Relaxed structures: R-3m Ti8C5(01-12) on P-4m2 InGaAs2(100) [zincblende (110)]

2 cells of Ti8C5(01-12) on 3 of InGaAs2(100), with [01-1-1] along [001]; the film is strained by +1.2% and −2.4% in the plane and +0.3% along its normal. The learned potential PET-MAD placed the film on the substrate, for up to three pairs of terminations. DFT then relaxed up to 6 Å on each side of the interface, with the rest of the substrate held and the rest of the film rigid, and the same atoms of each slab alone.

The interface (36 As, 30 C, 18 Ga, 18 In and 48 Ti atoms), relaxed in r2SCAN+rVV10:
150
Lattice="0 5.929 0 -12.3861 0 0 0 0 50.4" pbc="T T F"
As -10.328 4.101 7.286
As -6.199 4.101 7.286
As -2.07 4.101 7.286
In -8.263 5.509 7.924
In -4.135 5.509 7.924
In -0.006 5.509 7.924
As -8.257 1.605 9.532
As -4.128 1.605 9.532
As 0 1.605 9.532
Ga -10.32 2.978 9.486
Ga -6.192 2.978 9.486
Ga -2.063 2.978 9.486
As -10.321 4.307 11.601
As -6.193 4.307 11.601
As -2.064 4.307 11.601
In -8.256 5.923 11.624
In -4.128 5.923 11.624
In 0.001 5.923 11.624
As -8.257 1.602 13.674
As -4.129 1.602 13.674
As 0 1.602 13.674
Ga -10.322 2.965 13.674
Ga -6.193 2.965 13.674
Ga -2.064 2.965 13.674
In -8.257 0 15.738
In -4.129 0 15.738
In 0 0 15.738
As -10.322 4.327 15.738
As -6.193 4.327 15.738
As -2.064 4.327 15.738
As -8.257 1.602 17.802
As -4.129 1.602 17.802
As 0 1.602 17.802
Ga -10.322 2.965 17.802
Ga -6.193 2.965 17.802
Ga -2.064 2.965 17.802
In -8.257 0 19.867
In -4.129 0 19.867
In 0 0 19.867
As -10.322 4.327 19.867
As -6.193 4.327 19.867
As -2.064 4.327 19.867
As -8.257 1.602 21.931
As -4.129 1.602 21.931
As 0 1.602 21.931
Ga -10.322 2.965 21.931
Ga -6.193 2.965 21.931
Ga -2.064 2.965 21.931
In -8.257 0 23.995
In -4.129 0 23.995
In 0 0 23.995
As -10.322 4.327 23.995
As -6.193 4.327 23.995
As -2.064 4.327 23.995
As -4.137 1.667 26.018
Ga -10.331 2.877 25.954
As -8.245 1.569 26.105
As -0.026 1.562 26.111
Ga -6.231 2.985 26.059
Ga -2.042 2.98 26.058
As -10.325 4.413 27.823
In -4.136 5.876 27.949
As -6.221 4.341 28.125
As -2.061 4.328 28.131
In -8.275 0.078 28.287
In -0.003 0.063 28.295
Ga -10.329 3.211 29.874
As -4.175 1.271 30.205
Ga -6.079 3.01 30.191
Ga -2.273 3.003 30.196
As -12.118 0.9 30.777
As -8.623 0.898 30.77
C -5.722 3.888 32.135
C -2.635 3.887 32.134
Ti -10.375 2.392 32.175
Ti -4.179 2.481 32.333
C -11.896 3.824 32.337
C -8.85 3.824 32.331
Ti -10.374 5.234 32.322
Ti -7.324 5.248 32.32
Ti -1.035 5.246 32.322
Ti -4.179 5.331 32.324
Ti -7.335 2.424 32.393
Ti -1.023 2.421 32.399
Ti -11.96 3.908 34.443
Ti -8.786 3.907 34.44
Ti -5.778 3.902 34.356
Ti -2.583 3.901 34.357
C -10.373 5.345 34.44
C -7.289 5.355 34.447
C -4.18 5.356 34.418
C -1.072 5.355 34.45
Ti -5.776 0.878 34.508
Ti -2.585 0.877 34.51
C -7.278 2.401 34.474
C -1.083 2.4 34.477
Ti -11.952 0.878 34.556
Ti -8.795 0.877 34.554
C -11.929 0.919 36.626
C -8.818 0.917 36.626
C -5.724 0.926 36.61
C -2.638 0.923 36.611
Ti -7.268 2.344 36.619
Ti -1.095 2.343 36.62
Ti -10.373 5.424 36.622
Ti -7.264 5.413 36.557
Ti -4.182 5.427 36.591
Ti -1.097 5.412 36.559
Ti -10.372 2.352 36.67
Ti -4.179 2.363 36.66
Ti -11.873 0.986 38.706
Ti -8.872 0.968 38.708
Ti -5.68 0.986 38.706
Ti -2.679 0.968 38.708
C -10.373 2.428 38.771
C -7.279 2.422 38.781
C -4.18 2.428 38.771
C -1.086 2.422 38.781
Ti -11.875 3.879 38.842
Ti -8.874 3.875 38.843
Ti -5.682 3.879 38.842
Ti -2.681 3.875 38.843
C -10.375 5.394 38.785
C -4.182 5.394 38.785
Ti -10.375 2.499 40.895
Ti -7.277 2.481 40.904
Ti -4.182 2.499 40.895
Ti -1.084 2.481 40.904
C -11.924 3.927 40.931
C -8.825 3.924 40.934
C -5.731 3.927 40.931
C -2.632 3.924 40.934
Ti -10.374 5.361 40.921
Ti -7.277 5.355 40.935
Ti -4.181 5.361 40.921
Ti -1.084 5.355 40.935
Ti -11.985 0.92 43.022
Ti -8.759 0.92 43.02
Ti -5.792 0.92 43.022
Ti -2.566 0.92 43.02
Ti -11.985 3.971 42.986
Ti -8.765 3.97 42.987
Ti -5.792 3.971 42.986
Ti -2.572 3.97 42.987
C -10.373 5.437 43.149
C -7.276 5.416 43.092
C -4.18 5.437 43.149
C -1.083 5.416 43.092
C -7.275 2.425 43.153
C -1.082 2.425 43.153

The strained slab of R-3m Ti8C5(01-12) alone (30 C and 48 Ti atoms), relaxed in r2SCAN+rVV10:
78
Lattice="0 5.929 0 -12.3861 0 0 0 0 24" pbc="T T F"
C -11.913 3.822 6.542
C -8.844 3.822 6.543
C -5.72 3.822 6.542
C -2.651 3.822 6.542
Ti -7.282 2.415 6.734
Ti -1.089 2.415 6.734
Ti -10.378 2.454 6.659
Ti -4.185 2.454 6.659
Ti -10.378 5.241 6.742
Ti -7.282 5.22 6.696
Ti -4.185 5.241 6.742
Ti -1.089 5.22 6.696
Ti -11.97 3.868 8.741
Ti -8.787 3.868 8.74
Ti -5.777 3.868 8.741
Ti -2.594 3.868 8.74
Ti -11.978 0.84 8.819
Ti -8.779 0.839 8.819
Ti -5.785 0.84 8.819
Ti -2.586 0.839 8.819
C -7.282 2.367 8.775
C -1.089 2.367 8.775
C -10.379 5.317 8.778
C -7.282 5.324 8.781
C -4.186 5.317 8.778
C -1.089 5.324 8.781
C -11.928 0.903 10.928
C -8.829 0.901 10.929
C -5.735 0.903 10.928
C -2.636 0.901 10.929
Ti -7.283 2.314 10.922
Ti -1.09 2.314 10.922
Ti -10.379 5.415 10.925
Ti -7.282 5.396 10.875
Ti -4.186 5.415 10.925
Ti -1.089 5.396 10.875
Ti -10.377 2.338 10.973
Ti -4.184 2.338 10.973
Ti -11.878 0.969 13.016
Ti -8.877 0.951 13.018
Ti -5.685 0.969 13.016
Ti -2.684 0.951 13.018
C -10.378 2.411 13.081
C -7.284 2.405 13.091
C -4.185 2.411 13.081
C -1.091 2.405 13.091
C -10.38 5.376 13.095
C -4.187 5.376 13.095
Ti -11.88 3.862 13.152
Ti -8.879 3.858 13.153
Ti -5.687 3.862 13.152
Ti -2.686 3.858 13.153
Ti -10.38 2.481 15.205
Ti -7.282 2.464 15.214
Ti -4.187 2.481 15.205
Ti -1.089 2.464 15.214
C -11.929 3.909 15.242
C -8.83 3.907 15.244
C -5.736 3.909 15.242
C -2.637 3.907 15.244
Ti -10.379 5.344 15.232
Ti -7.282 5.338 15.245
Ti -4.186 5.344 15.232
Ti -1.089 5.338 15.245
Ti -11.99 0.903 17.332
Ti -8.764 0.902 17.33
Ti -5.797 0.903 17.332
Ti -2.571 0.902 17.33
Ti -11.99 3.954 17.296
Ti -8.77 3.953 17.297
Ti -5.797 3.954 17.296
Ti -2.577 3.953 17.297
C -7.281 5.399 17.402
C -1.088 5.399 17.402
C -7.28 2.408 17.463
C -1.087 2.408 17.463
C -10.378 5.419 17.459
C -4.185 5.419 17.459

The interface (36 As, 30 C, 18 Ga, 18 In and 48 Ti atoms), relaxed in r2SCAN+rVV10:
150
Lattice="0 5.929 0 -12.3861 0 0 0 0 50.4" pbc="T T F"
As -8.261 1.472 7.179
As -4.133 1.472 7.179
As -0.004 1.472 7.179
Ga -10.325 2.571 7.948
Ga -6.197 2.571 7.948
Ga -2.068 2.571 7.948
In -8.256 0.029 9.414
In -4.128 0.029 9.414
In 0.001 0.029 9.414
As -10.323 4.346 9.608
As -6.194 4.346 9.608
As -2.065 4.346 9.608
As -12.384 1.565 11.584
As -8.255 1.565 11.584
As -4.127 1.565 11.584
Ga -10.32 2.944 11.65
Ga -6.191 2.944 11.65
Ga -2.063 2.944 11.65
In -8.257 0 13.686
In -4.129 0 13.686
In 0 0 13.686
As -10.322 4.327 13.686
As -6.193 4.327 13.686
As -2.064 4.327 13.686
As -8.257 1.602 15.75
As -4.129 1.602 15.75
As 0 1.602 15.75
Ga -10.322 2.965 15.75
Ga -6.193 2.965 15.75
Ga -2.064 2.965 15.75
In -8.257 0 17.814
In -4.129 0 17.814
In 0 0 17.814
As -10.322 4.327 17.814
As -6.193 4.327 17.814
As -2.064 4.327 17.814
As -8.257 1.602 19.879
As -4.129 1.602 19.879
As 0 1.602 19.879
Ga -10.322 2.965 19.879
Ga -6.193 2.965 19.879
Ga -2.064 2.965 19.879
In -8.257 0 21.943
In -4.129 0 21.943
In 0 0 21.943
As -10.322 4.327 21.943
As -6.193 4.327 21.943
As -2.064 4.327 21.943
As -8.257 1.602 24.007
As -4.129 1.602 24.007
As 0 1.602 24.007
Ga -10.322 2.965 24.007
Ga -6.193 2.965 24.007
Ga -2.064 2.965 24.007
As -2.058 4.372 26.032
In -8.251 5.824 25.974
In -12.339 0.004 26.061
In -4.163 0.003 26.062
As -10.338 4.278 26.132
As -6.164 4.277 26.133
As -8.246 1.688 27.861
Ga -2.052 2.899 27.99
As -12.368 1.593 28.141
As -4.123 1.596 28.138
Ga -10.297 2.998 28.321
Ga -6.196 3.003 28.328
In -8.244 0.148 29.879
In -12.381 5.778 30.071
In -4.095 5.788 30.072
As -2.049 3.953 30.204
As -10.042 3.611 30.77
As -6.436 3.606 30.781
C -3.577 0.642 32.284
C -0.498 0.643 32.282
Ti -8.232 5.04 32.267
C -9.746 0.576 32.425
C -6.717 0.574 32.428
Ti -11.279 2.006 32.411
Ti -8.23 1.99 32.412
Ti -5.183 2.004 32.412
Ti -2.038 2.093 32.432
Ti -2.038 5.168 32.376
Ti -11.267 5.104 32.51
Ti -5.196 5.102 32.509
Ti -9.82 0.668 34.538
Ti -6.641 0.667 34.538
Ti -3.635 0.663 34.477
Ti -0.44 0.664 34.476
C -11.316 2.115 34.544
C -8.23 2.105 34.528
C -5.144 2.114 34.544
C -2.037 2.112 34.521
Ti -9.81 3.568 34.646
Ti -6.65 3.566 34.646
Ti -3.63 3.566 34.609
Ti -0.444 3.567 34.609
C -11.327 5.088 34.578
C -5.134 5.087 34.578
Ti -11.336 2.175 36.656
Ti -8.231 2.183 36.719
Ti -5.124 2.174 36.656
Ti -2.038 2.186 36.693
C -9.784 3.607 36.723
C -6.675 3.604 36.723
C -3.582 3.613 36.711
C -0.492 3.611 36.711
Ti -11.334 5.029 36.72
Ti -5.127 5.029 36.72
Ti -8.228 5.037 36.769
Ti -2.036 5.048 36.762
Ti -9.73 3.673 38.805
Ti -6.729 3.656 38.807
Ti -3.537 3.673 38.805
Ti -0.536 3.656 38.807
Ti -9.731 0.638 38.941
Ti -6.73 0.633 38.942
Ti -3.538 0.638 38.941
Ti -0.537 0.633 38.942
C -8.231 2.152 38.884
C -2.038 2.152 38.884
C -11.328 5.109 38.88
C -8.229 5.115 38.87
C -5.135 5.109 38.88
C -2.036 5.115 38.87
C -9.78 0.685 41.031
C -6.682 0.683 41.033
C -3.587 0.685 41.031
C -0.488 0.683 41.033
Ti -11.327 2.114 41.034
Ti -8.231 2.12 41.021
Ti -5.134 2.114 41.034
Ti -2.038 2.12 41.021
Ti -11.327 5.168 41.003
Ti -8.231 5.186 40.995
Ti -5.134 5.168 41.003
Ti -2.038 5.186 40.995
Ti -9.842 0.73 43.085
Ti -6.622 0.729 43.087
Ti -3.649 0.73 43.085
Ti -0.429 0.729 43.087
Ti -9.841 3.608 43.121
Ti -6.615 3.607 43.119
Ti -3.648 3.608 43.121
Ti -0.422 3.607 43.119
C -11.326 2.175 43.191
C -8.229 2.195 43.248
C -5.133 2.175 43.191
C -2.036 2.195 43.248
C -11.324 5.112 43.253
C -5.131 5.112 43.253

The interface (36 As, 30 C, 18 Ga, 18 In and 48 Ti atoms), relaxed in r2SCAN+rVV10:
150
Lattice="0 5.929 0 -12.3861 0 0 0 0 50.4" pbc="T T F"
As -10.328 4.101 7.265
As -6.199 4.101 7.265
As -2.07 4.101 7.265
In -8.263 5.509 7.903
In -4.135 5.509 7.903
In -0.006 5.509 7.903
As -8.257 1.605 9.511
As -4.128 1.605 9.511
As 0 1.605 9.511
Ga -10.32 2.978 9.465
Ga -6.192 2.978 9.465
Ga -2.063 2.978 9.465
As -10.321 4.307 11.58
As -6.193 4.307 11.58
As -2.064 4.307 11.58
In -8.256 5.923 11.603
In -4.128 5.923 11.603
In 0.001 5.923 11.603
As -8.257 1.602 13.653
As -4.129 1.602 13.653
As 0 1.602 13.653
Ga -10.322 2.965 13.653
Ga -6.193 2.965 13.653
Ga -2.064 2.965 13.653
In -8.257 0 15.717
In -4.129 0 15.717
In 0 0 15.717
As -10.322 4.327 15.717
As -6.193 4.327 15.717
As -2.064 4.327 15.717
As -8.257 1.602 17.781
As -4.129 1.602 17.781
As 0 1.602 17.781
Ga -10.322 2.965 17.781
Ga -6.193 2.965 17.781
Ga -2.064 2.965 17.781
In -8.257 0 19.846
In -4.129 0 19.846
In 0 0 19.846
As -10.322 4.327 19.846
As -6.193 4.327 19.846
As -2.064 4.327 19.846
As -8.257 1.602 21.91
As -4.129 1.602 21.91
As 0 1.602 21.91
Ga -10.322 2.965 21.91
Ga -6.193 2.965 21.91
Ga -2.064 2.965 21.91
In -8.257 0 23.974
In -4.129 0 23.974
In 0 0 23.974
As -10.322 4.327 23.974
As -6.193 4.327 23.974
As -2.064 4.327 23.974
As -8.264 1.634 25.992
As -4.117 1.633 25.992
Ga -10.368 2.945 26.04
Ga -6.191 2.949 25.995
Ga -2.012 2.944 26.039
As -12.383 1.517 26.15
In -8.19 5.867 27.938
In -4.182 5.863 27.934
As -6.188 4.223 28.066
As -10.302 4.357 28.083
As -2.071 4.354 28.082
In -12.381 0.024 28.381
As -4.07 1.275 30.146
Ga -6.181 2.749 30.061
As -8.298 1.274 30.153
Ga -9.794 3.224 30.179
Ga -2.567 3.218 30.179
As -12.373 1.829 30.383
C -9.318 4.035 32.04
C -6.176 3.976 32.011
C -3.034 4.035 32.039
Ti -7.668 5.459 32.138
Ti -4.686 5.459 32.137
C -12.369 1.052 32.22
Ti -7.669 2.524 32.348
Ti -4.684 2.523 32.347
Ti -10.874 5.476 32.333
Ti -1.479 5.477 32.334
C -6.177 0.949 32.384
C -12.37 4.101 32.395
Ti -10.916 2.625 32.453
Ti -1.437 2.626 32.454
Ti -6.176 3.993 34.274
C -7.714 2.559 34.427
C -4.637 2.56 34.426
Ti -9.247 3.986 34.407
Ti -3.104 3.986 34.407
Ti -9.267 1.128 34.489
Ti -6.176 1.117 34.468
Ti -3.085 1.129 34.488
Ti -12.369 1.154 34.503
C -10.815 2.57 34.49
C -1.537 2.57 34.491
Ti -12.369 4.01 34.488
Ti -7.758 2.52 36.518
Ti -4.593 2.52 36.518
C -12.369 1.056 36.608
C -9.261 1.056 36.607
C -6.176 1.061 36.606
C -3.091 1.057 36.607
Ti -10.756 2.512 36.556
Ti -1.595 2.512 36.557
C -9.259 4.028 36.582
C -3.092 4.028 36.582
Ti -10.765 5.531 36.677
Ti -7.757 5.53 36.673
Ti -4.593 5.53 36.672
Ti -1.586 5.532 36.677
Ti -9.273 0.976 38.717
Ti -3.08 0.976 38.717
Ti -12.367 0.969 38.76
Ti -6.174 0.969 38.76
Ti -12.369 4.05 38.823
Ti -9.272 4.059 38.769
Ti -6.176 4.05 38.823
Ti -3.079 4.059 38.769
C -10.821 5.474 38.76
C -7.725 5.478 38.761
C -4.628 5.474 38.76
C -1.531 5.478 38.761
C -12.369 1.034 40.915
C -6.176 1.034 40.915
Ti -10.864 2.531 40.933
Ti -7.68 2.533 40.933
Ti -4.671 2.531 40.933
Ti -1.487 2.533 40.933
C -12.369 3.985 40.932
C -9.272 3.97 40.919
C -6.176 3.985 40.932
C -3.079 3.97 40.919
Ti -10.868 5.438 40.856
Ti -7.68 5.44 40.855
Ti -4.675 5.438 40.856
Ti -1.486 5.44 40.855
Ti -12.367 1.08 42.949
Ti -6.174 1.08 42.949
Ti -9.273 3.917 42.942
Ti -3.08 3.917 42.942
Ti -9.269 1.105 43.012
Ti -3.076 1.105 43.012
Ti -12.369 3.9 43.012
Ti -6.176 3.9 43.012
C -10.817 2.494 43.154
C -7.727 2.494 43.156
C -4.623 2.494 43.154
C -1.534 2.494 43.156

The strained slab of R-3m Ti8C5(01-12) alone (30 C and 48 Ti atoms), relaxed in r2SCAN+rVV10:
78
Lattice="0 5.929 0 -12.3861 0 0 0 0 24" pbc="T T F"
C -12.363 1.05 6.524
C -6.17 1.05 6.524
C -9.266 4.08 6.548
C -3.073 4.08 6.548
C -12.363 4.037 6.577
C -6.17 4.037 6.577
Ti -10.887 5.474 6.649
Ti -7.646 5.474 6.65
Ti -4.694 5.474 6.649
Ti -1.453 5.474 6.65
Ti -10.873 2.592 6.693
Ti -7.659 2.593 6.693
Ti -4.68 2.592 6.693
Ti -1.466 2.593 6.693
Ti -12.363 3.977 8.742
Ti -6.17 3.977 8.742
Ti -12.363 1.122 8.77
Ti -9.266 1.126 8.791
Ti -6.17 1.122 8.77
Ti -3.073 1.126 8.791
C -10.814 2.546 8.751
C -7.718 2.545 8.751
C -4.621 2.546 8.751
C -1.525 2.545 8.751
Ti -9.266 3.976 8.757
Ti -3.073 3.976 8.757
Ti -10.769 2.496 10.846
Ti -7.763 2.496 10.846
Ti -4.576 2.496 10.846
Ti -1.57 2.496 10.846
C -12.363 1.037 10.906
C -9.266 1.042 10.915
C -6.17 1.037 10.906
C -3.073 1.042 10.915
C -9.266 4.004 10.916
C -3.073 4.004 10.916
Ti -10.764 5.515 10.979
Ti -7.768 5.515 10.98
Ti -4.571 5.515 10.979
Ti -1.575 5.515 10.98
Ti -9.268 0.967 13.025
Ti -3.075 0.967 13.025
Ti -12.361 0.961 13.068
Ti -6.168 0.961 13.068
Ti -12.363 4.042 13.131
Ti -9.266 4.05 13.078
Ti -6.17 4.042 13.131
Ti -3.073 4.05 13.078
C -10.815 5.465 13.068
C -7.719 5.469 13.069
C -4.622 5.465 13.068
C -1.526 5.469 13.069
C -12.363 1.025 15.223
C -6.17 1.025 15.223
Ti -10.858 2.522 15.241
Ti -7.675 2.524 15.241
Ti -4.665 2.522 15.241
Ti -1.482 2.524 15.241
C -12.363 3.976 15.24
C -9.266 3.962 15.227
C -6.17 3.976 15.24
C -3.073 3.962 15.227
Ti -10.862 5.43 15.164
Ti -7.674 5.431 15.163
Ti -4.669 5.43 15.164
Ti -1.481 5.431 15.163
Ti -9.267 3.909 17.25
Ti -3.074 3.909 17.25
Ti -12.361 1.071 17.258
Ti -9.263 1.096 17.32
Ti -6.168 1.071 17.258
Ti -3.07 1.096 17.32
Ti -12.364 3.892 17.32
Ti -6.17 3.892 17.32
C -10.811 2.485 17.463
C -7.721 2.485 17.464
C -4.618 2.485 17.463
C -1.528 2.485 17.464
